Relaxed structures: P63/mmc AlTi4N3(0001) on Pm-3n Cr3Si(111)

13 cells of AlTi4N3(0001) on 3 of Cr3Si(111), with [52-70] along [1-21]; the film is strained by +1.9% and +1.9% in the plane and −1.1% along its normal. The learned potential PET-MAD placed the film on the substrate, for up to three pairs of terminations. DFT then relaxed up to 6 Å on each side of the interface, with the rest of the substrate held and the rest of the film rigid, and the same atoms of each slab alone.

The interface (13 Al, 81 Cr, 39 N, 27 Si and 52 Ti atoms), relaxed in r2SCAN+rVV10:
212
Lattice="0 10.9392 0 -9.4736 -5.4696 0 0 0 35.84" pbc="T T F"
Si -6.318 -0.001 6.882
Si -0.003 -0.001 6.882
Si -3.16 5.469 6.882
Cr -7.872 -3.654 7.657
Cr -5.544 -2.292 7.657
Cr -8.686 0.476 7.658
Cr -2.37 0.476 7.658
Cr -4.714 1.816 7.657
Cr -8.702 3.178 7.657
Cr -2.386 3.178 7.657
Cr -5.528 5.946 7.658
Cr -1.556 7.285 7.657
Si -3.159 -1.822 8.251
Si -6.316 3.648 8.251
Si -0.001 3.647 8.251
Cr -7.026 -1.419 8.768
Cr -4.729 0.097 8.764
Cr -7.191 1.328 8.766
Cr -0.875 1.328 8.766
Cr -3.868 4.05 8.768
Cr -7.887 5.567 8.764
Cr -1.571 5.566 8.764
Cr -4.033 6.797 8.766
Cr -0.71 9.52 8.768
Si -6.315 -3.645 9.555
Si -3.157 1.825 9.555
Si 0.001 7.294 9.555
Cr -8.679 -3.17 10.146
Cr -4.723 -1.837 10.148
Cr -8.704 -0.461 10.146
Cr -2.389 -0.461 10.146
Cr -5.521 2.3 10.146
Cr -7.88 3.633 10.148
Cr -1.565 3.633 10.148
Cr -5.546 5.009 10.146
Cr -2.363 7.769 10.146
Si -6.315 0.002 10.737
Si 0.001 0.002 10.737
Si -3.157 5.471 10.737
Cr -7.121 -2.271 11.41
Cr -3.945 0.439 11.41
Cr -7.879 1.835 11.409
Cr -1.564 1.835 11.409
Cr -3.963 3.199 11.41
Cr -7.103 5.908 11.41
Cr -0.787 5.908 11.41
Cr -4.721 7.305 11.409
Cr -0.805 8.668 11.41
Si -9.472 -1.822 12.073
Si -3.156 -1.822 12.073
Si -6.314 3.648 12.073
Cr -8.687 -4.117 12.718
Cr -5.535 -1.358 12.721
Cr -7.886 -0.006 12.725
Cr -1.56 -0.012 12.71
Cr -5.546 1.358 12.71
Cr -8.682 4.114 12.729
Cr -2.366 4.125 12.713
Cr -4.721 5.473 12.718
Cr -2.379 6.833 12.726
Si -3.156 1.823 13.3
Si -6.315 7.292 13.338
Si 0.001 7.292 13.344
Cr -7.881 -1.837 14.006
Cr -3.974 -0.445 13.969
Cr -7.123 2.264 13.998
Cr -0.785 2.254 13.971
Cr -4.715 3.663 13.972
Cr -7.1 5.032 14.004
Cr -0.793 5.038 13.997
Cr -3.966 7.745 14.006
Cr -1.557 9.108 14.001
Si -6.362 -0.012 14.712
Si -9.44 5.437 14.713
Si -3.144 5.515 14.713
Cr -2.346 0.444 15.212
Cr -4.759 1.809 15.209
Cr -2.37 3.215 15.21
Cr -7.852 -3.673 15.322
Cr -5.569 -2.3 15.321
Cr -8.709 3.138 15.349
Cr -5.523 5.976 15.323
Cr -1.521 7.297 15.348
Cr -8.717 0.503 15.352
Si -9.471 -1.823 15.814
Si -6.317 3.648 15.813
Si -3.158 9.115 15.815
Cr -4.743 -0.02 16.596
Cr -0.771 1.371 16.597
Cr -3.964 4.119 16.599
Cr -7.127 -1.339 16.734
Cr -7.057 1.349 16.736
Cr -7.91 5.431 16.735
Cr -1.619 5.429 16.74
Cr -3.906 6.84 16.734
Cr -0.805 9.624 16.736
Si -3.163 1.826 17.023
Si -6.314 7.292 17.421
Si -0.001 7.29 17.536
Cr -2.546 -0.306 17.649
Cr -5.315 2.364 17.648
Cr -1.611 3.413 17.646
Cr -8.68 -3.147 17.72
Cr -4.696 -1.847 17.718
Cr -8.955 -0.569 17.738
Cr -7.665 3.464 17.735
Cr -5.568 4.99 17.719
Cr -2.326 8.043 17.739
Ti -5.319 -0.216 19.595
Ti -0.319 0.969 19.596
Ti -3.846 4.707 19.595
Ti -7.46 -2.335 19.654
Ti -8.227 0.616 19.737
Ti -3.16 1.819 19.706
Ti -9.058 3.506 19.736
Ti -6.885 5.648 19.655
Ti -1.671 6.81 19.737
Ti -4.61 7.619 19.653
Ti -2.501 -1.21 19.855
Ti -6.113 2.763 19.855
Ti -0.87 3.905 19.855
N -6.319 -3.648 20.837
N -7.014 -0.67 20.83
N -8.55 5.2 20.828
N -3.39 6.403 20.828
N -9.194 -2.838 20.887
N -4.18 -1.562 20.885
N -1.968 0.561 20.879
N -4.847 1.419 20.878
N -7.818 2.293 20.909
N -2.665 3.484 20.878
N -5.58 4.396 20.886
N -0.424 5.619 20.908
N -1.238 8.493 20.909
Ti -8.028 -4.06 22.015
Ti -5.818 -1.959 22.014
Ti -6.542 0.995 22.041
Ti -4.359 3.097 22.049
Ti -2.184 5.168 22.042
Ti -5.104 6.017 22.015
Ti -0.751 10.243 22.042
Ti -8.719 -1.121 22.073
Ti -3.662 0.144 22.051
Ti -1.455 2.222 22.051
Ti -7.303 3.95 22.073
Ti -0.002 7.293 22.08
Ti -2.927 8.106 22.075
N -7.524 -2.393 23.294
N -2.442 -1.13 23.302
N -5.353 -0.28 23.289
N -8.249 0.56 23.303
N -0.241 0.972 23.289
N -3.16 1.822 23.295
N -6.074 2.677 23.302
N -8.996 3.516 23.302
N -0.962 3.919 23.302
N -3.882 4.773 23.291
N -6.8 5.62 23.294
N -1.708 6.86 23.304
N -4.629 7.71 23.294
Ti -6.317 -3.647 24.526
Ti -9.232 -2.806 24.526
Ti -4.131 -1.543 24.526
Ti -7.046 -0.702 24.526
Ti -1.945 0.56 24.526
Ti -4.86 1.402 24.526
Ti -7.775 2.243 24.526
Ti -2.674 3.505 24.526
Ti -5.589 4.347 24.526
Ti -8.504 5.188 24.526
Ti -0.487 5.609 24.526
Ti -3.402 6.451 24.526
Ti -1.216 8.554 24.526
N -8.017 -4.066 25.709
N -5.831 -1.963 25.709
N -8.746 -1.121 25.709
N -3.644 0.141 25.709
N -6.559 0.983 25.709
N -1.458 2.245 25.709
N -4.373 3.086 25.709
N -7.288 3.928 25.709
N -2.187 5.19 25.709
N -5.102 6.032 25.709
N -0.001 7.294 25.709
N -2.916 8.135 25.709
N -0.729 10.239 25.709
Ti -7.532 -2.383 26.84
Ti -2.431 -1.121 26.84
Ti -5.345 -0.28 26.84
Ti -8.261 0.562 26.84
Ti -0.244 0.983 26.84
Ti -3.159 1.824 26.84
Ti -6.074 2.665 26.84
Ti -8.989 3.507 26.84
Ti -0.973 3.928 26.84
Ti -3.888 4.769 26.84
Ti -6.803 5.611 26.84
Ti -1.702 6.873 26.84
Ti -4.617 7.714 26.84
Al -6.315 -3.644 29.046
Al -9.23 -2.803 29.046
Al -4.129 -1.541 29.046
Al -7.044 -0.699 29.046
Al -1.943 0.563 29.046
Al -4.857 1.405 29.046
Al -7.772 2.246 29.046
Al -2.671 3.508 29.046
Al -5.586 4.35 29.046
Al -8.501 5.191 29.046
Al -0.485 5.612 29.046
Al -3.4 6.454 29.046
Al -1.214 8.557 29.046

The strained slab of P63/mmc AlTi4N3(0001) alone (13 Al, 39 N and 52 Ti atoms), relaxed in r2SCAN+rVV10:
104
Lattice="0 10.9392 0 -9.4736 -5.4696 0 0 0 22.4" pbc="T T F"
Ti -7.545 -2.399 6.558
Ti -2.444 -1.137 6.558
Ti -5.359 -0.296 6.558
Ti -8.274 0.546 6.558
Ti -0.258 0.967 6.557
Ti -3.172 1.808 6.558
Ti -6.087 2.65 6.558
Ti -9.002 3.491 6.558
Ti -0.986 3.912 6.557
Ti -3.901 4.753 6.558
Ti -6.816 5.595 6.558
Ti -1.715 6.857 6.558
Ti -4.63 7.699 6.558
N -9.244 -2.817 7.644
N -4.143 -1.555 7.644
N -7.058 -0.714 7.644
N -1.957 0.548 7.644
N -4.872 1.39 7.644
N -7.787 2.232 7.644
N -2.685 3.494 7.644
N -5.6 4.335 7.644
N -8.515 5.177 7.644
N -0.499 5.597 7.644
N -3.414 6.439 7.644
N -6.329 7.28 7.644
N -1.228 8.543 7.644
Ti -8.029 -4.08 8.852
Ti -5.843 -1.976 8.852
Ti -8.758 -1.135 8.852
Ti -3.657 0.128 8.852
Ti -6.572 0.969 8.852
Ti -1.47 2.231 8.852
Ti -4.386 3.073 8.852
Ti -7.3 3.914 8.852
Ti -2.199 5.176 8.852
Ti -5.114 6.018 8.852
Ti -0.013 7.28 8.852
Ti -2.928 8.122 8.852
Ti -0.742 10.225 8.852
N -7.542 -2.397 10.101
N -2.441 -1.135 10.101
N -5.355 -0.293 10.101
N -8.27 0.548 10.101
N -0.254 0.969 10.101
N -3.169 1.811 10.101
N -6.084 2.652 10.101
N -8.999 3.494 10.101
N -0.983 3.914 10.101
N -3.898 4.756 10.101
N -6.813 5.597 10.101
N -1.712 6.86 10.101
N -4.627 7.701 10.101
Ti -9.24 -2.816 11.321
Ti -4.139 -1.554 11.321
Ti -7.054 -0.713 11.321
Ti -1.953 0.55 11.321
Ti -4.868 1.391 11.321
Ti -7.783 2.232 11.321
Ti -2.681 3.495 11.321
Ti -5.596 4.336 11.321
Ti -8.511 5.178 11.321
Ti -0.495 5.598 11.321
Ti -3.41 6.44 11.321
Ti -6.325 7.281 11.321
Ti -1.224 8.543 11.321
N -8.025 -4.077 12.504
N -5.838 -1.973 12.504
N -8.754 -1.132 12.504
N -3.652 0.13 12.504
N -6.567 0.972 12.504
N -1.466 2.234 12.504
N -4.381 3.075 12.504
N -7.296 3.917 12.504
N -2.195 5.179 12.504
N -5.11 6.021 12.504
N -0.009 7.283 12.504
N -2.923 8.124 12.504
N -0.737 10.228 12.504
Ti -7.54 -2.394 13.635
Ti -2.438 -1.132 13.635
Ti -5.353 -0.291 13.635
Ti -8.268 0.551 13.635
Ti -0.252 0.972 13.635
Ti -3.167 1.813 13.635
Ti -6.082 2.655 13.635
Ti -8.997 3.496 13.635
Ti -0.981 3.917 13.635
Ti -3.896 4.758 13.635
Ti -6.811 5.6 13.635
Ti -1.71 6.862 13.635
Ti -4.625 7.704 13.635
Al -9.238 -2.814 15.841
Al -4.137 -1.551 15.841
Al -7.052 -0.71 15.841
Al -1.95 0.552 15.841
Al -4.865 1.394 15.841
Al -7.78 2.235 15.841
Al -2.679 3.498 15.841
Al -5.594 4.339 15.841
Al -8.509 5.18 15.841
Al -0.493 5.601 15.841
Al -3.408 6.443 15.841
Al -6.323 7.284 15.841
Al -1.222 8.546 15.841

The interface (13 Al, 81 Cr, 39 N, 27 Si and 52 Ti atoms), relaxed in r2SCAN+rVV10:
212
Lattice="0 10.9392 0 -9.4736 -5.4696 0 0 0 35.84" pbc="T T F"
Cr -7.828 -3.631 7.104
Cr -5.545 -2.339 7.104
Cr -8.73 0.498 7.104
Cr -2.414 0.498 7.104
Cr -4.67 1.839 7.104
Cr -8.703 3.13 7.104
Cr -2.387 3.13 7.104
Cr -5.572 5.968 7.104
Cr -1.512 7.309 7.104
Si -3.157 -1.824 7.571
Si -6.315 3.646 7.571
Si 0 3.646 7.571
Cr -6.998 -1.425 8.146
Cr -4.736 0.12 8.141
Cr -7.209 1.306 8.142
Cr -0.893 1.306 8.142
Cr -3.84 4.045 8.146
Cr -7.894 5.59 8.141
Cr -1.578 5.59 8.141
Cr -4.051 6.775 8.142
Cr -0.683 9.514 8.146
Si -6.314 -3.646 9.002
Si -9.472 1.824 9.002
Si -3.156 1.824 9.002
Cr -8.686 -3.166 9.513
Cr -4.714 -1.832 9.515
Cr -8.703 -0.47 9.514
Cr -2.388 -0.47 9.514
Cr -5.528 2.304 9.513
Cr -7.872 3.638 9.515
Cr -1.556 3.638 9.515
Cr -5.545 5 9.514
Cr -2.37 7.773 9.513
Si -9.472 -5.468 10.13
Si -6.314 0.002 10.13
Si -3.156 5.472 10.13
Cr -7.123 -2.265 10.803
Cr -3.949 0.433 10.804
Cr -7.873 1.834 10.802
Cr -1.557 1.834 10.802
Cr -3.966 3.205 10.803
Cr -7.106 5.902 10.804
Cr -0.791 5.903 10.804
Cr -4.715 7.304 10.802
Cr -0.808 8.675 10.803
Si -9.472 -1.822 11.457
Si -3.157 -1.822 11.457
Si -6.314 3.647 11.457
Cr -8.684 -4.102 12.083
Cr -5.526 -1.367 12.083
Cr -7.895 0 12.083
Cr -1.579 0 12.083
Cr -5.526 1.367 12.083
Cr -8.684 4.102 12.083
Cr -2.368 4.102 12.083
Cr -4.737 5.47 12.083
Cr -2.368 6.837 12.083
Si -6.315 -3.647 12.718
Si -9.473 1.823 12.722
Si -3.156 1.823 12.712
Cr -7.897 -1.821 13.382
Cr -3.962 -0.453 13.37
Cr -7.108 2.268 13.369
Cr -0.786 2.268 13.372
Cr -4.727 3.655 13.372
Cr -7.108 5.011 13.376
Cr -0.798 5.02 13.367
Cr -3.945 7.749 13.379
Cr -1.569 9.12 13.372
Si -6.324 -0.003 14.061
Si -9.467 5.465 14.058
Si -3.156 5.476 14.06
Cr -7.854 -3.65 14.682
Cr -5.551 -2.311 14.679
Cr -8.715 0.476 14.691
Cr -2.377 0.479 14.665
Cr -4.711 1.819 14.661
Cr -8.689 3.154 14.687
Cr -2.386 3.172 14.662
Cr -5.543 5.96 14.683
Cr -1.545 7.306 14.686
Si -3.16 -1.777 15.257
Si -6.277 3.622 15.257
Si -0.042 3.621 15.26
Cr -7.19 -1.461 15.901
Cr -7.777 5.441 15.9
Cr -3.984 6.954 15.892
Cr -0.812 9.529 15.95
Cr -4.736 -0.02 16
Cr -7.135 1.405 15.954
Cr -0.774 1.375 15.997
Cr -3.967 4.11 16.001
Cr -1.53 5.477 15.959
Si -3.158 1.827 16.64
Si -9.472 1.824 16.893
Si -6.314 7.291 16.92
Cr -8.932 -0.57 17.223
Cr -2.438 -0.354 17.19
Cr -5.41 2.285 17.192
Cr -7.672 3.489 17.223
Cr -1.635 3.55 17.194
Cr -2.338 8.022 17.223
Cr -8.732 -3.12 17.265
Cr -4.645 -1.822 17.264
Cr -5.572 4.932 17.262
Si -6.549 -0.12 17.632
Si -9.258 5.322 17.633
Si -3.151 5.738 17.63
Ti -7.433 -2.29 19.3
Ti -6.924 5.639 19.305
Ti -4.572 7.581 19.304
Ti -8.205 0.619 19.44
Ti -3.15 1.818 19.434
Ti -9.057 3.515 19.446
Ti -1.668 6.792 19.434
Ti -2.429 -1.2 19.517
Ti -6.127 2.705 19.518
Ti -0.899 3.95 19.519
Ti -5.205 -0.307 19.566
Ti -0.281 1.106 19.572
Ti -3.967 4.656 19.565
N -8.012 -4.027 20.583
N -5.786 -1.989 20.582
N -8.67 -1.094 20.602
N -3.579 0.152 20.629
N -6.526 0.982 20.634
N -9.471 1.817 20.606
N -1.502 2.281 20.628
N -4.383 3.017 20.628
N -7.348 3.967 20.603
N -2.192 5.155 20.631
N -5.136 6.001 20.58
N -2.917 8.05 20.602
N -0.742 10.254 20.634
Ti -6.314 7.287 21.727
Ti -9.205 -2.779 21.794
Ti -4.112 -1.587 21.792
Ti -7.042 -0.698 21.783
Ti -1.945 0.556 21.807
Ti -4.852 1.398 21.807
Ti -7.774 2.231 21.793
Ti -2.672 3.495 21.808
Ti -5.625 4.346 21.792
Ti -8.508 5.177 21.788
Ti -0.488 5.609 21.792
Ti -3.391 6.438 21.784
Ti -1.206 8.547 21.791
N -7.511 -2.391 23.025
N -2.419 -1.138 23.044
N -5.331 -0.302 23.044
N -8.249 0.552 23.033
N -0.232 0.991 23.044
N -3.156 1.816 23.049
N -6.081 2.656 23.043
N -8.987 3.503 23.033
N -0.966 3.931 23.044
N -3.901 4.761 23.043
N -6.806 5.618 23.025
N -1.703 6.861 23.032
N -4.62 7.693 23.024
Ti -8.014 -4.074 24.268
Ti -5.828 -1.971 24.268
Ti -8.743 -1.129 24.268
Ti -3.642 0.133 24.268
Ti -6.557 0.975 24.268
Ti -9.472 1.816 24.268
Ti -1.456 2.237 24.268
Ti -4.37 3.078 24.268
Ti -7.285 3.92 24.268
Ti -2.184 5.182 24.268
Ti -5.099 6.024 24.268
Ti -2.913 8.127 24.268
Ti -0.727 10.231 24.268
N -9.227 -2.812 25.45
N -4.126 -1.55 25.45
N -7.041 -0.708 25.45
N -1.94 0.554 25.45
N -4.854 1.395 25.45
N -7.769 2.237 25.45
N -2.668 3.499 25.45
N -5.583 4.34 25.45
N -8.498 5.182 25.45
N -0.482 5.603 25.45
N -3.397 6.444 25.45
N -6.312 7.286 25.45
N -1.211 8.548 25.45
Ti -7.527 -2.391 26.582
Ti -2.426 -1.129 26.582
Ti -5.341 -0.287 26.582
Ti -8.256 0.554 26.582
Ti -0.24 0.975 26.582
Ti -3.155 1.817 26.582
Ti -6.07 2.658 26.582
Ti -8.984 3.5 26.582
Ti -0.968 3.92 26.582
Ti -3.883 4.762 26.582
Ti -6.798 5.603 26.582
Ti -1.697 6.865 26.582
Ti -4.612 7.707 26.582
Al -8.011 -4.075 28.788
Al -5.824 -1.971 28.788
Al -8.739 -1.13 28.788
Al -3.638 0.132 28.788
Al -6.553 0.974 28.788
Al -9.468 1.815 28.788
Al -1.452 2.236 28.788
Al -4.367 3.078 28.788
Al -7.282 3.919 28.788
Al -2.181 5.181 28.788
Al -5.096 6.023 28.788
Al -2.909 8.127 28.788
Al -0.723 10.23 28.788

The interface (13 Al, 81 Cr, 39 N, 27 Si and 52 Ti atoms), relaxed in r2SCAN+rVV10:
212
Lattice="0 10.9392 0 -9.4736 -5.4696 0 0 0 35.84" pbc="T T F"
Si -6.318 -0.001 7.019
Si -0.003 -0.001 7.019
Si -3.16 5.469 7.019
Cr -7.872 -3.654 7.794
Cr -5.544 -2.292 7.794
Cr -8.686 0.476 7.795
Cr -2.37 0.476 7.795
Cr -4.714 1.816 7.794
Cr -8.702 3.178 7.794
Cr -2.386 3.178 7.794
Cr -5.528 5.946 7.795
Cr -1.556 7.285 7.794
Si -3.159 -1.822 8.388
Si -6.316 3.648 8.388
Si -0.001 3.647 8.388
Cr -7.026 -1.419 8.905
Cr -4.729 0.097 8.901
Cr -7.191 1.328 8.903
Cr -0.875 1.328 8.903
Cr -3.868 4.05 8.905
Cr -7.887 5.567 8.901
Cr -1.571 5.566 8.901
Cr -4.033 6.797 8.903
Cr -0.71 9.52 8.905
Si -6.315 -3.645 9.692
Si -3.157 1.825 9.692
Si 0.001 7.294 9.692
Cr -8.679 -3.17 10.283
Cr -4.723 -1.837 10.285
Cr -8.704 -0.461 10.283
Cr -2.389 -0.461 10.283
Cr -5.521 2.3 10.283
Cr -7.88 3.633 10.285
Cr -1.565 3.633 10.285
Cr -5.546 5.009 10.283
Cr -2.363 7.769 10.283
Si -6.315 0.002 10.874
Si 0.001 0.002 10.874
Si -3.157 5.471 10.874
Cr -7.121 -2.271 11.547
Cr -3.945 0.439 11.547
Cr -7.879 1.835 11.546
Cr -1.564 1.835 11.546
Cr -3.963 3.199 11.547
Cr -7.103 5.908 11.547
Cr -0.787 5.908 11.547
Cr -4.721 7.305 11.546
Cr -0.805 8.668 11.547
Si -9.472 -1.822 12.21
Si -3.156 -1.822 12.21
Si -6.314 3.648 12.21
Cr -5.522 -1.353 12.844
Cr -7.886 -0.008 12.843
Cr -5.537 1.363 12.844
Cr -2.372 4.113 12.842
Cr -4.727 5.47 12.84
Cr -2.373 6.83 12.841
Cr -8.694 -4.119 12.859
Cr -1.555 -0.001 12.861
Cr -8.694 4.12 12.862
Si -3.158 1.828 13.465
Si -6.31 7.293 13.465
Si -0.001 7.29 13.465
Cr -7.876 -1.834 14.132
Cr -3.948 -0.432 14.129
Cr -7.122 2.267 14.132
Cr -0.794 2.267 14.139
Cr -4.737 3.646 14.131
Cr -7.114 5.026 14.135
Cr -0.788 5.013 14.13
Cr -3.947 7.75 14.129
Cr -1.566 9.117 14.138
Si -6.316 -0.001 14.797
Si -3.158 5.47 14.791
Si -9.472 -5.469 14.89
Cr -7.857 -3.639 15.43
Cr -5.496 -2.27 15.397
Cr -8.693 0.428 15.4
Cr -2.391 0.486 15.434
Cr -4.758 1.847 15.4
Cr -8.697 3.155 15.434
Cr -2.381 3.176 15.417
Cr -5.531 5.945 15.418
Cr -1.558 7.289 15.416
Si -9.47 -1.854 16.004
Si -3.132 -1.806 16.002
Si -6.345 3.663 16.004
Cr -7.115 -1.314 16.777
Cr -4.778 -0.034 16.776
Cr -7.056 1.349 16.772
Cr -4.005 4.193 16.765
Cr -1.629 5.373 16.762
Cr -3.84 6.843 16.762
Cr -0.823 1.395 16.872
Cr -7.855 5.489 16.873
Cr -0.797 9.531 16.868
Si -6.167 -3.541 17.343
Si -9.46 1.643 17.346
Si -3.321 1.901 17.347
Cr -8.493 -3.238 17.8
Cr -2.426 -0.269 17.801
Cr -8.033 3.507 17.797
Cr -4.551 -1.834 17.93
Cr -8.796 -0.61 17.936
Cr -5.608 2.45 17.935
Cr -1.604 3.538 17.888
Cr -5.612 5.093 17.887
Cr -2.259 7.785 17.886
Al -9.473 -5.468 19.201
Al -6.687 -1.585 19.441
Al -4.758 0.474 19.44
Al -7.51 1.118 19.437
Al -3.958 3.907 19.434
Al -1.411 5.565 19.433
Al -4.112 6.938 19.428
Al -6.978 6.477 19.648
Al -0.376 8.278 19.647
Al -2.122 1.653 19.651
Al -9.343 -2.312 19.837
Al -2.808 -1.469 19.837
Al -6.808 3.776 19.836
Ti -2.569 3.792 21.723
Ti -4.92 5.8 21.721
Ti -2 6.83 21.723
Ti -4.259 -2.125 21.822
Ti -9.195 -0.722 21.821
Ti -6.322 0.001 21.843
Ti -5.509 2.858 21.824
Ti -7.106 -2.934 21.87
Ti -3.387 0.795 21.875
Ti -0.471 1.662 21.913
Ti -8.472 2.15 21.87
Ti -7.811 5.046 21.909
Ti -1.21 9.71 21.909
N -3.828 2.525 22.94
N -3.162 5.473 22.882
N -0.276 6.37 22.938
N -5.384 7.521 22.938
N -8.26 -4.2 23.007
N -7.545 -1.243 22.974
N -4.631 -0.436 22.974
N -1.713 0.424 23.006
N -6.785 1.686 22.973
N -0.944 3.395 22.963
N -8.99 3.783 23.006
N -6.071 4.59 22.962
N -2.473 8.432 22.961
Ti -4.359 4.202 24.116
Ti -1.464 5.069 24.116
Ti -3.662 7.14 24.116
Ti -8.75 -2.509 24.164
Ti -5.838 -1.678 24.157
Ti -2.93 -0.85 24.163
Ti -0.005 0.003 24.186
Ti -8.014 0.426 24.156
Ti -5.105 1.258 24.157
Ti -2.197 2.115 24.155
Ti -7.279 3.363 24.164
Ti -6.553 6.313 24.155
Ti -0.739 7.986 24.153
N -7.05 -2.945 25.39
N -4.135 -2.103 25.39
N -9.236 -0.841 25.39
N -6.321 0 25.39
N -3.406 0.842 25.39
N -0.491 1.684 25.39
N -8.507 2.104 25.39
N -5.592 2.946 25.39
N -2.677 3.787 25.39
N -7.779 5.049 25.39
N -4.864 5.891 25.39
N -1.949 6.732 25.39
N -1.22 9.678 25.39
Ti -8.261 -4.205 26.614
Ti -7.532 -1.26 26.614
Ti -4.617 -0.419 26.614
Ti -1.702 0.423 26.614
Ti -6.803 1.685 26.614
Ti -3.888 2.526 26.614
Ti -0.973 3.368 26.614
Ti -8.989 3.789 26.614
Ti -6.075 4.63 26.614
Ti -3.16 5.472 26.614
Ti -0.245 6.313 26.614
Ti -5.346 7.575 26.614
Ti -2.431 8.417 26.614
N -8.747 -2.523 27.825
N -5.832 -1.682 27.825
N -2.917 -0.84 27.825
N -0.002 0.001 27.825
N -8.018 0.422 27.825
N -5.104 1.263 27.825
N -2.188 2.105 27.825
N -7.29 3.367 27.825
N -4.375 4.208 27.825
N -1.46 5.05 27.825
N -6.561 6.312 27.825
N -3.646 7.154 27.825
N -0.731 7.995 27.825
Ti -7.047 -2.949 28.919
Ti -4.132 -2.108 28.919
Ti -9.233 -0.846 28.919
Ti -6.318 -0.004 28.919
Ti -3.403 0.837 28.919
Ti -0.488 1.679 28.919
Ti -8.504 2.1 28.919
Ti -5.589 2.941 28.919
Ti -2.674 3.782 28.919
Ti -7.776 5.045 28.919
Ti -4.861 5.886 28.919
Ti -1.946 6.728 28.919
Ti -1.217 9.673 28.919

The strained slab of P63/mmc AlTi4N3(0001) alone (13 Al, 39 N and 52 Ti atoms), relaxed in r2SCAN+rVV10:
104
Lattice="0 10.9392 0 -9.4736 -5.4696 0 0 0 22.4" pbc="T T F"
Al -8.752 -2.527 6.554
Al -5.837 -1.686 6.554
Al -2.922 -0.845 6.554
Al -0.007 -0.004 6.554
Al -8.023 0.418 6.554
Al -5.108 1.259 6.553
Al -2.192 2.101 6.554
Al -7.294 3.362 6.554
Al -4.379 4.204 6.554
Al -1.464 5.046 6.554
Al -6.565 6.308 6.554
Al -3.65 7.149 6.554
Al -0.736 7.991 6.554
Ti -7.052 -2.945 8.747
Ti -4.137 -2.103 8.747
Ti -9.238 -0.841 8.747
Ti -6.323 0.001 8.747
Ti -3.408 0.842 8.747
Ti -0.493 1.684 8.747
Ti -8.509 2.104 8.747
Ti -5.594 2.946 8.747
Ti -2.679 3.787 8.747
Ti -7.781 5.049 8.747
Ti -4.866 5.891 8.747
Ti -1.951 6.732 8.747
Ti -1.222 9.678 8.747
N -8.265 -4.207 9.889
N -7.536 -1.262 9.889
N -4.621 -0.421 9.889
N -1.706 0.421 9.888
N -6.807 1.683 9.888
N -3.892 2.524 9.888
N -0.978 3.366 9.889
N -8.994 3.787 9.889
N -6.079 4.628 9.889
N -3.164 5.47 9.888
N -0.249 6.311 9.889
N -5.35 7.573 9.889
N -2.435 8.415 9.889
Ti -8.75 -2.522 11.088
Ti -5.835 -1.681 11.088
Ti -2.92 -0.839 11.088
Ti -0.005 0.003 11.088
Ti -8.021 0.423 11.088
Ti -5.106 1.265 11.088
Ti -2.192 2.106 11.088
Ti -7.292 3.368 11.088
Ti -4.378 4.21 11.088
Ti -1.463 5.051 11.088
Ti -6.564 6.314 11.088
Ti -3.649 7.155 11.088
Ti -0.734 7.997 11.088
N -7.05 -2.946 12.309
N -4.135 -2.104 12.309
N -9.236 -0.842 12.309
N -6.321 -0.001 12.309
N -3.406 0.841 12.309
N -0.491 1.682 12.309
N -8.507 2.103 12.309
N -5.592 2.944 12.309
N -2.678 3.786 12.309
N -7.779 5.048 12.309
N -4.864 5.889 12.309
N -1.949 6.731 12.309
N -1.22 9.676 12.309
Ti -8.261 -4.207 13.534
Ti -7.532 -1.262 13.534
Ti -4.617 -0.42 13.534
Ti -1.702 0.421 13.534
Ti -6.803 1.684 13.534
Ti -3.888 2.525 13.534
Ti -0.973 3.367 13.534
Ti -8.99 3.787 13.534
Ti -6.075 4.629 13.534
Ti -3.16 5.47 13.534
Ti -0.245 6.312 13.534
Ti -5.346 7.574 13.534
Ti -2.431 8.415 13.534
N -8.747 -2.525 14.745
N -5.832 -1.683 14.745
N -2.917 -0.842 14.745
N -0.002 0 14.745
N -8.018 0.421 14.745
N -5.104 1.262 14.745
N -2.189 2.103 14.745
N -7.29 3.366 14.745
N -4.375 4.207 14.745
N -1.46 5.049 14.745
N -6.561 6.311 14.745
N -3.646 7.152 14.745
N -0.731 7.994 14.745
Ti -7.047 -2.951 15.839
Ti -4.132 -2.109 15.839
Ti -9.233 -0.847 15.839
Ti -6.318 -0.006 15.839
Ti -3.403 0.836 15.839
Ti -0.488 1.677 15.839
Ti -8.505 2.098 15.839
Ti -5.589 2.94 15.839
Ti -2.675 3.781 15.839
Ti -7.776 5.043 15.839
Ti -4.861 5.885 15.839
Ti -1.946 6.726 15.839
Ti -1.217 9.671 15.839
